Relaxed surfaces of CsSr5N10 (P4/nmm)

Miller indices refer to the conventional cell with roughly a = 3.8 Å, c = 39.7 Å. A slab's termination, or an adsorbate's site, needn't be the most stable one. Unless it was free, the lattice is the bulk crystal's, which may come from another functional.

A (001) slab (4 Cs, 40 N and 20 Sr atoms, net moment 0.8 μB), relaxed in r2SCAN+rVV10 with the first 56 atoms held:
64
Lattice="5.3801 0 0 0 5.3801 0 0 0 56.6809" pbc="T T F"
N 1.345 0 14.267
N 4.035 2.69 14.267
Sr 4.035 0 14.871
Sr 1.345 2.69 14.871
N 1.345 0 15.524
N 4.035 2.69 15.524
N 4.035 0 17.388
N 1.345 2.69 17.388
Sr 1.345 0 18.034
Sr 4.035 2.69 18.034
N 4.035 0 18.647
N 1.345 2.69 18.647
N 1.345 0 20.544
N 4.035 2.69 20.544
Sr 4.035 0 21.169
Sr 1.345 2.69 21.169
N 1.345 0 21.802
N 4.035 2.69 21.802
N 4.035 0 23.679
N 1.345 2.69 23.679
Sr 1.345 0 24.313
Sr 4.035 2.69 24.313
N 4.035 0 24.938
N 1.345 2.69 24.938
N 1.345 0 26.829
N 4.035 2.69 26.829
Sr 4.035 0 27.454
Sr 1.345 2.69 27.454
N 1.345 0 28.088
N 4.035 2.69 28.088
N 4.035 0 29.964
N 1.345 2.69 29.964
Sr 1.345 0 30.599
Sr 4.035 2.69 30.599
N 4.035 0 31.222
N 1.345 2.69 31.222
N 1.345 0 33.121
N 4.035 2.69 33.121
Sr 4.035 0 33.733
Sr 1.345 2.69 33.733
N 1.345 0 34.38
N 4.035 2.69 34.38
N 4.035 0 36.24
N 1.345 2.69 36.24
Sr 1.345 0 36.896
Sr 4.035 2.69 36.896
N 4.035 0 37.497
N 1.345 2.69 37.497
N 1.345 0 39.437
N 4.035 2.69 39.437
Sr 4.035 0 39.921
Sr 1.345 2.69 39.921
N 1.345 0 40.714
N 4.035 2.69 40.714
Cs 1.345 0 43.565
Cs 4.035 2.69 43.565
Cs 4.035 0 8.165
N 4.035 0 11.071
N 1.345 2.69 11.086
Sr 1.345 0 11.838
Sr 4.035 2.69 11.838
N 4.035 0 12.347
N 1.345 2.69 12.355
Cs 1.345 2.69 48.166

A (111) slab (8 Cs, 80 N and 40 Sr atoms), relaxed in r2SCAN+rVV10 with the first 46 atoms held:
128
Lattice="5.3801 0 0 2.69 40.3906 0 0 0 26.9903" pbc="T T F"
N 5.38 29.992 11.501
Sr 2.69 30.647 11.545
N 5.38 31.246 11.585
N 2.69 33.181 11.714
Sr 5.38 33.664 11.746
N 2.69 34.456 11.799
Cs 2.69 37.3 11.989
Cs 2.69 1.825 12.317
N 2.69 4.688 12.508
Sr 5.38 5.471 12.56
N 2.69 5.961 12.593
N 5.38 7.889 12.721
Sr 2.69 8.491 12.762
N 5.38 9.142 12.805
N 2.69 11.002 12.929
Sr 5.38 11.647 12.972
N 2.69 12.259 13.013
N 5.38 14.151 13.14
Sr 2.69 14.774 13.181
N 5.38 15.406 13.223
N 2.69 17.279 13.348
Sr 5.38 17.912 13.391
N 2.69 18.535 13.432
N 5.38 20.423 13.558
Sr 2.69 21.046 13.6
N 5.38 21.678 13.642
N 2.69 23.55 13.767
Sr 5.38 24.184 13.809
N 2.69 24.806 13.851
N 5.38 26.701 13.977
Sr 2.69 27.311 14.018
N 5.38 27.957 14.061
N 2.69 29.813 14.185
Sr 5.38 30.467 14.229
N 2.69 31.067 14.269
N 5.38 33.002 14.398
Sr 2.69 33.485 14.43
N 5.38 34.276 14.483
Cs 5.38 37.121 14.673
Cs 5.38 1.646 15.001
N 5.38 4.508 15.192
Sr 2.69 5.291 15.244
N 5.38 5.782 15.277
N 2.69 7.709 15.406
Sr 5.38 8.311 15.446
N 2.69 8.963 15.489
Cs 5.379 37.377 8.093
N 5.382 20.893 8.186
N 5.382 22.133 8.231
Sr 2.691 21.609 8.296
Cs 5.38 2.329 8.438
N 2.69 23.986 8.415
Sr 5.38 24.605 8.53
N 2.69 25.23 8.48
N 5.379 27.112 8.6
Sr 2.689 27.71 8.735
N 5.378 28.356 8.679
N 2.689 30.207 8.807
Sr 5.379 30.828 8.946
N 2.689 31.449 8.914
N 5.379 33.348 9.061
N 5.379 34.599 9.131
Sr 2.689 33.843 9.195
N 5.38 4.94 9.842
N 5.38 6.188 9.941
Sr 2.69 5.674 10.006
N 2.69 8.086 10.052
N 2.69 9.331 10.106
Sr 5.38 8.7 10.165
N 5.38 11.195 10.239
N 5.38 12.44 10.321
Sr 2.69 11.825 10.372
N 2.69 14.322 10.448
N 2.69 15.567 10.527
Sr 5.38 14.934 10.577
N 5.38 17.429 10.687
Sr 2.69 18.047 10.77
N 5.38 18.665 10.798
N 2.69 20.561 10.76
Sr 5.38 21.193 10.906
N 2.69 21.825 10.9
N 5.38 23.706 11.074
Sr 2.69 24.35 11.14
N 5.38 24.97 11.146
N 2.69 26.869 11.287
Sr 5.38 27.486 11.342
N 2.69 28.132 11.365
N 5.38 10.826 15.625
Sr 2.69 11.47 15.648
N 5.379 12.089 15.703
N 2.689 13.987 15.844
Sr 5.379 14.607 15.85
N 2.689 15.251 15.916
N 5.378 17.133 16.09
Sr 2.689 17.764 16.084
N 5.379 18.397 16.229
N 2.69 20.293 16.191
Sr 5.38 20.91 16.22
N 2.691 21.529 16.303
Sr 2.69 24.024 16.413
N 5.38 23.391 16.464
N 5.38 24.636 16.542
Sr 5.38 27.133 16.619
N 2.689 26.518 16.671
N 2.69 27.763 16.753
Sr 2.69 30.259 16.825
N 5.38 29.627 16.884
N 5.38 30.872 16.938
N 2.689 32.771 17.047
Sr 5.379 33.285 16.982
N 2.688 34.02 17.144
Sr 5.379 5.114 17.796
N 2.688 4.358 17.856
N 2.689 5.609 17.928
Sr 2.69 8.129 18.044
N 5.38 7.509 18.076
N 5.38 8.75 18.182
N 2.689 10.6 18.311
Sr 5.379 11.247 18.255
N 2.688 11.844 18.39
N 5.376 13.727 18.51
Sr 2.687 14.352 18.46
Cs 2.688 36.633 18.546
N 5.376 14.972 18.575
Sr 5.377 17.348 18.694
N 2.687 16.823 18.759
N 2.686 18.063 18.803
Cs 2.686 1.584 18.901

A (110) slab (8 Cs, 80 N and 40 Sr atoms), relaxed in r2SCAN+rVV10 with the first 64 atoms held:
128
Lattice="5.3801 0 0 0 40.3009 0 0 0 24.4501" pbc="T T F"
Cs 0 2.457 10.88
N 0 5.326 10.88
Sr 2.69 6.111 10.88
N 0 6.602 10.88
N 2.69 8.535 10.88
Sr 0 9.138 10.88
N 2.69 9.791 10.88
N 0 11.655 10.88
Sr 2.69 12.301 10.88
N 0 12.914 10.88
N 2.69 14.811 10.88
Sr 0 15.436 10.88
N 2.69 16.069 10.88
N 0 17.946 10.88
Sr 2.69 18.581 10.88
N 0 19.205 10.88
N 2.69 21.097 10.88
Sr 0 21.721 10.88
N 2.69 22.355 10.88
N 0 24.231 10.88
Sr 2.69 24.866 10.88
N 0 25.489 10.88
N 2.69 27.388 10.88
Sr 0 28 10.88
N 2.69 28.647 10.88
N 0 30.508 10.88
Sr 2.69 31.164 10.88
N 0 31.764 10.88
N 2.69 33.704 10.88
Sr 0 34.188 10.88
N 2.69 34.981 10.88
Cs 2.69 37.832 10.88
Cs 2.69 2.457 13.57
N 2.69 5.326 13.57
Sr 0 6.111 13.57
N 2.69 6.602 13.57
N 0 8.535 13.57
Sr 2.69 9.138 13.57
N 0 9.791 13.57
N 2.69 11.655 13.57
Sr 0 12.301 13.57
N 2.69 12.914 13.57
N 0 14.811 13.57
Sr 2.69 15.436 13.57
N 0 16.069 13.57
N 2.69 17.946 13.57
Sr 0 18.581 13.57
N 2.69 19.205 13.57
N 0 21.097 13.57
Sr 2.69 21.721 13.57
N 0 22.355 13.57
N 2.69 24.231 13.57
Sr 0 24.866 13.57
N 2.69 25.489 13.57
N 0 27.388 13.57
Sr 2.69 28 13.57
N 0 28.647 13.57
N 2.69 30.508 13.57
Sr 0 31.164 13.57
N 2.69 31.764 13.57
N 0 33.704 13.57
Sr 2.69 34.188 13.57
N 0 34.981 13.57
Cs 0 37.832 13.57
Cs 2.69 2.72 6.98
Cs 0 37.582 6.979
N 2.69 5.421 8.198
N 2.69 6.673 8.218
N 0 8.572 8.204
N 0 9.819 8.173
N 2.69 11.695 8.182
N 2.69 12.943 8.179
N 0 14.829 8.183
N 0 16.077 8.179
N 2.69 17.959 8.181
N 2.69 19.208 8.181
N 0 21.094 8.181
N 0 22.342 8.181
N 2.69 24.225 8.179
N 2.69 25.473 8.184
N 0 27.358 8.179
N 0 28.606 8.182
N 2.69 30.483 8.173
N 2.69 31.729 8.204
N 0 33.629 8.218
N 0 34.881 8.199
Sr 0 6.161 8.317
Sr 2.69 9.195 8.275
Sr 0 12.329 8.273
Sr 2.69 15.454 8.269
Sr 0 18.585 8.269
Sr 2.69 21.716 8.269
Sr 0 24.848 8.269
Sr 2.69 27.973 8.273
Sr 0 31.107 8.276
Sr 2.69 34.141 8.318
Sr 2.69 6.161 16.133
Sr 0 34.141 16.132
N 0 6.673 16.233
N 2.69 8.572 16.246
Sr 0 9.195 16.175
Sr 2.69 12.329 16.177
Sr 0 15.454 16.181
Sr 2.69 18.585 16.181
Sr 0 21.716 16.181
Sr 2.69 24.848 16.181
Sr 0 27.973 16.177
Sr 2.69 31.107 16.175
N 0 31.729 16.246
N 2.69 33.629 16.232
N 0 5.421 16.252
N 2.69 9.819 16.277
N 0 11.695 16.268
N 0 12.943 16.271
N 2.69 14.829 16.267
N 2.69 16.077 16.272
N 0 17.959 16.269
N 0 19.208 16.269
N 2.69 21.094 16.269
N 2.69 22.342 16.269
N 0 24.225 16.271
N 0 25.473 16.267
N 2.69 27.358 16.271
N 2.69 28.606 16.268
N 0 30.483 16.277
N 2.69 34.881 16.251
Cs 0 2.72 17.47
Cs 2.69 37.582 17.471

A (111) slab (8 Cs, 80 N and 40 Sr atoms), relaxed in r2SCAN+rVV10 with the first 52 atoms held:
128
Lattice="5.3801 0 0 2.69 40.3906 0 0 0 26.7882" pbc="T T F"
N 5.38 9.5 11.362
N 2.69 11.361 11.487
Sr 5.38 12.005 11.53
N 2.69 12.617 11.571
N 5.38 14.51 11.697
Sr 2.69 15.133 11.738
N 5.38 15.765 11.781
N 2.69 17.638 11.906
Sr 5.38 18.271 11.948
N 2.69 18.893 11.989
N 5.38 20.781 12.115
Sr 2.69 21.404 12.157
N 5.38 22.037 12.199
N 2.69 23.909 12.324
Sr 5.38 24.542 12.366
N 2.69 25.164 12.408
N 5.38 27.059 12.535
Sr 2.69 27.669 12.575
N 5.38 28.315 12.618
N 2.69 30.171 12.742
Sr 5.38 30.826 12.786
N 2.69 31.425 12.826
N 5.38 33.36 12.955
Sr 2.69 33.844 12.987
N 5.38 34.635 13.04
Cs 5.38 37.479 13.23
Cs 5.38 2.004 13.558
N 5.38 4.867 13.749
Sr 2.69 5.65 13.801
N 5.38 6.14 13.834
N 2.69 8.068 13.963
Sr 5.38 8.67 14.003
N 2.69 9.321 14.047
N 5.38 11.182 14.171
Sr 2.69 11.826 14.214
N 5.38 12.438 14.255
N 2.69 14.33 14.381
Sr 5.38 14.954 14.423
N 2.69 15.586 14.465
N 5.38 17.458 14.59
Sr 2.69 18.091 14.632
N 5.38 18.714 14.674
N 2.69 20.602 14.8
Sr 5.38 21.225 14.841
N 2.69 21.858 14.883
N 5.38 23.73 15.008
Sr 2.69 24.363 15.051
N 5.38 24.985 15.092
N 2.69 26.88 15.219
Sr 5.38 27.49 15.259
N 2.69 28.136 15.302
N 5.38 29.992 15.426
Cs 5.382 3.428 6.106
N 5.38 5.277 8.481
N 5.38 6.533 8.549
Sr 2.69 6.088 8.576
N 2.69 8.489 8.631
Sr 5.38 9.064 8.732
N 2.69 9.733 8.681
N 5.38 11.578 8.798
Sr 2.69 12.219 8.931
N 5.38 12.824 8.877
N 2.69 14.716 9.009
Sr 5.38 15.327 9.134
N 2.69 15.962 9.086
N 5.38 17.835 9.214
Cs 2.69 37.493 9.174
Sr 2.69 18.456 9.344
N 5.38 19.081 9.297
N 2.69 20.965 9.423
N 2.69 22.211 9.505
Sr 5.38 21.579 9.552
N 5.38 24.089 9.629
N 5.38 25.334 9.717
Sr 2.69 24.704 9.761
N 2.69 27.218 9.839
Cs 2.689 2.336 9.937
N 2.69 28.463 9.923
Sr 5.38 27.823 9.972
N 5.38 30.338 10.042
Sr 2.69 30.953 10.184
N 5.38 31.579 10.156
N 2.69 33.478 10.298
Sr 5.38 33.98 10.426
N 2.69 34.729 10.369
N 2.69 5.059 11.032
Sr 5.38 5.823 11.182
N 2.69 6.335 11.196
N 5.38 8.242 11.284
Sr 2.69 8.857 11.348
Sr 2.69 30.639 15.441
N 5.38 31.251 15.505
N 2.69 33.16 15.593
Sr 5.38 33.671 15.605
N 2.69 34.436 15.755
N 2.69 4.766 16.42
Sr 5.38 5.516 16.364
N 2.69 6.017 16.491
N 5.38 7.916 16.634
Sr 2.69 8.542 16.605
N 5.38 9.158 16.747
Sr 5.38 11.673 16.817
Cs 2.691 37.162 16.841
N 2.69 11.032 16.865
N 2.69 12.277 16.95
Sr 2.69 14.791 17.028
N 5.38 14.161 17.073
N 5.38 15.406 17.16
Sr 5.38 17.917 17.237
N 2.69 17.284 17.284
N 2.69 18.53 17.366
Sr 2.69 21.04 17.445
N 5.38 20.415 17.492
Cs 2.69 2.003 17.617
N 5.38 21.66 17.575
N 2.69 23.533 17.702
Sr 5.38 24.168 17.655
N 2.69 24.779 17.78
N 5.38 26.671 17.912
Sr 2.69 27.277 17.858
N 5.38 27.917 17.991
N 2.69 29.763 18.108
Sr 5.38 30.431 18.056
N 2.69 31.007 18.158
N 5.38 32.962 18.239
Sr 2.69 33.407 18.212
N 5.38 34.217 18.308
Cs 5.378 36.073 20.679
